Relaxed structures: Ni(001) on LiF(001) (rock salt structure)

The metal film is strained to fit the substrate, and the learned potential PET-MAD placed it. DFT then relaxed the substrate's upper half and the film's two nearest planes, with the rest of the film rigid.

The substrate's slab alone (45 F and 45 Li atoms), relaxed in r2SCAN+rVV10:
90
Lattice="-8.4285 0 0 -2.8095 -8.4285 0 0 0 26.9079" pbc="T T F"
F -9.834 -7.022 5.5
F -7.024 -7.022 5.5
F -4.215 -7.022 5.5
F -7.024 -4.212 5.5
F -4.215 -4.212 5.5
F -1.405 -4.212 5.5
F -7.024 -1.403 5.5
F -4.215 -1.403 5.5
F -1.405 -1.403 5.5
Li -8.428 -8.426 5.559
Li -5.619 -8.426 5.559
Li -2.809 -8.426 5.559
Li -8.428 -5.616 5.559
Li -5.619 -5.616 5.559
Li -2.809 -5.616 5.559
Li -8.428 -2.807 5.559
Li -5.619 -2.807 5.559
Li -2.809 -2.807 5.559
F -8.428 -8.427 7.512
F -5.619 -8.427 7.512
F -2.809 -8.427 7.512
Li -9.833 -7.022 7.5
Li -7.023 -7.022 7.5
Li -4.214 -7.022 7.5
F -8.428 -5.617 7.512
F -5.619 -5.617 7.512
F -2.809 -5.617 7.512
Li -7.023 -4.212 7.5
Li -4.214 -4.212 7.5
Li -1.404 -4.212 7.5
F -8.428 -2.808 7.512
F -5.619 -2.808 7.512
F -2.809 -2.808 7.512
Li -7.023 -1.403 7.5
Li -4.214 -1.403 7.5
Li -1.404 -1.403 7.5
F -9.833 -7.024 9.497
F -7.024 -7.024 9.497
F -4.214 -7.024 9.497
Li -8.428 -5.619 9.497
Li -5.619 -5.619 9.497
Li -2.809 -5.619 9.497
F -7.024 -4.214 9.497
F -4.214 -4.214 9.497
F -1.405 -4.214 9.497
Li -8.428 -2.809 9.497
Li -5.619 -2.809 9.497
Li -2.809 -2.809 9.497
F -7.024 -1.405 9.497
F -4.214 -1.405 9.497
F -1.405 -1.405 9.497
Li -5.619 0 9.497
Li -2.809 0 9.497
Li 0 0 9.497
Li -9.836 -7.027 11.489
Li -7.027 -7.027 11.489
Li -4.217 -7.027 11.489
F -8.431 -5.622 11.477
F -5.622 -5.622 11.477
F -2.812 -5.622 11.477
Li -7.027 -4.217 11.489
Li -4.217 -4.217 11.489
Li -1.407 -4.217 11.489
F -8.431 -2.812 11.477
F -5.622 -2.812 11.477
F -2.812 -2.812 11.477
Li -7.027 -1.408 11.489
Li -4.217 -1.408 11.489
Li -1.408 -1.408 11.489
F -5.622 -0.003 11.477
F -2.812 -0.003 11.477
F -0.003 -0.003 11.477
Li -8.433 -5.621 13.426
Li -5.623 -5.621 13.426
Li -2.814 -5.621 13.426
Li -8.433 -2.811 13.426
Li -5.623 -2.811 13.426
Li -2.814 -2.811 13.426
Li -5.623 -0.002 13.426
Li -2.814 -0.002 13.426
Li -0.004 -0.002 13.426
F -9.835 -7.03 13.485
F -7.026 -7.03 13.485
F -4.216 -7.03 13.485
F -7.026 -4.221 13.485
F -4.216 -4.221 13.485
F -1.407 -4.221 13.485
F -7.026 -1.411 13.485
F -4.216 -1.411 13.485
F -1.407 -1.411 13.485

The strained film alone (48 Ni atoms), relaxed in r2SCAN+rVV10:
48
Lattice="-8.4285 0 0 -2.8095 -8.4285 0 0 0 26.9079" pbc="T T F"
Ni -4.37 -7.915 15.755
Ni -7.648 -7.212 15.755
Ni -2.497 -6.51 15.755
Ni -5.775 -5.808 15.755
Ni -9.053 -5.105 15.755
Ni -3.902 -4.403 15.755
Ni -7.18 -3.701 15.755
Ni -2.029 -2.998 15.755
Ni -5.307 -2.296 15.755
Ni -8.584 -1.594 15.755
Ni -3.434 -0.891 15.755
Ni -6.711 -0.189 15.755
Ni -11.16 -8.266 17.444
Ni -6.009 -7.564 17.444
Ni -9.287 -6.861 17.444
Ni -4.136 -6.159 17.444
Ni -7.414 -5.457 17.444
Ni -2.263 -4.754 17.444
Ni -5.541 -4.052 17.444
Ni -8.819 -3.349 17.444
Ni -3.668 -2.647 17.444
Ni -6.946 -1.945 17.444
Ni -1.795 -1.242 17.444
Ni -5.073 -0.54 17.444
Ni -4.371 -7.916 19.223
Ni -7.649 -7.213 19.223
Ni -2.498 -6.511 19.223
Ni -5.776 -5.809 19.223
Ni -9.053 -5.106 19.223
Ni -3.903 -4.404 19.223
Ni -7.18 -3.702 19.223
Ni -2.03 -2.999 19.223
Ni -5.307 -2.297 19.223
Ni -8.585 -1.594 19.223
Ni -3.434 -0.892 19.223
Ni -6.712 -0.19 19.223
Ni -11.161 -8.267 20.956
Ni -6.01 -7.565 20.956
Ni -9.288 -6.862 20.956
Ni -4.137 -6.16 20.956
Ni -7.415 -5.457 20.956
Ni -2.264 -4.755 20.956
Ni -5.542 -4.053 20.956
Ni -8.819 -3.35 20.956
Ni -3.669 -2.648 20.956
Ni -6.946 -1.946 20.956
Ni -1.796 -1.243 20.956
Ni -5.073 -0.541 20.956
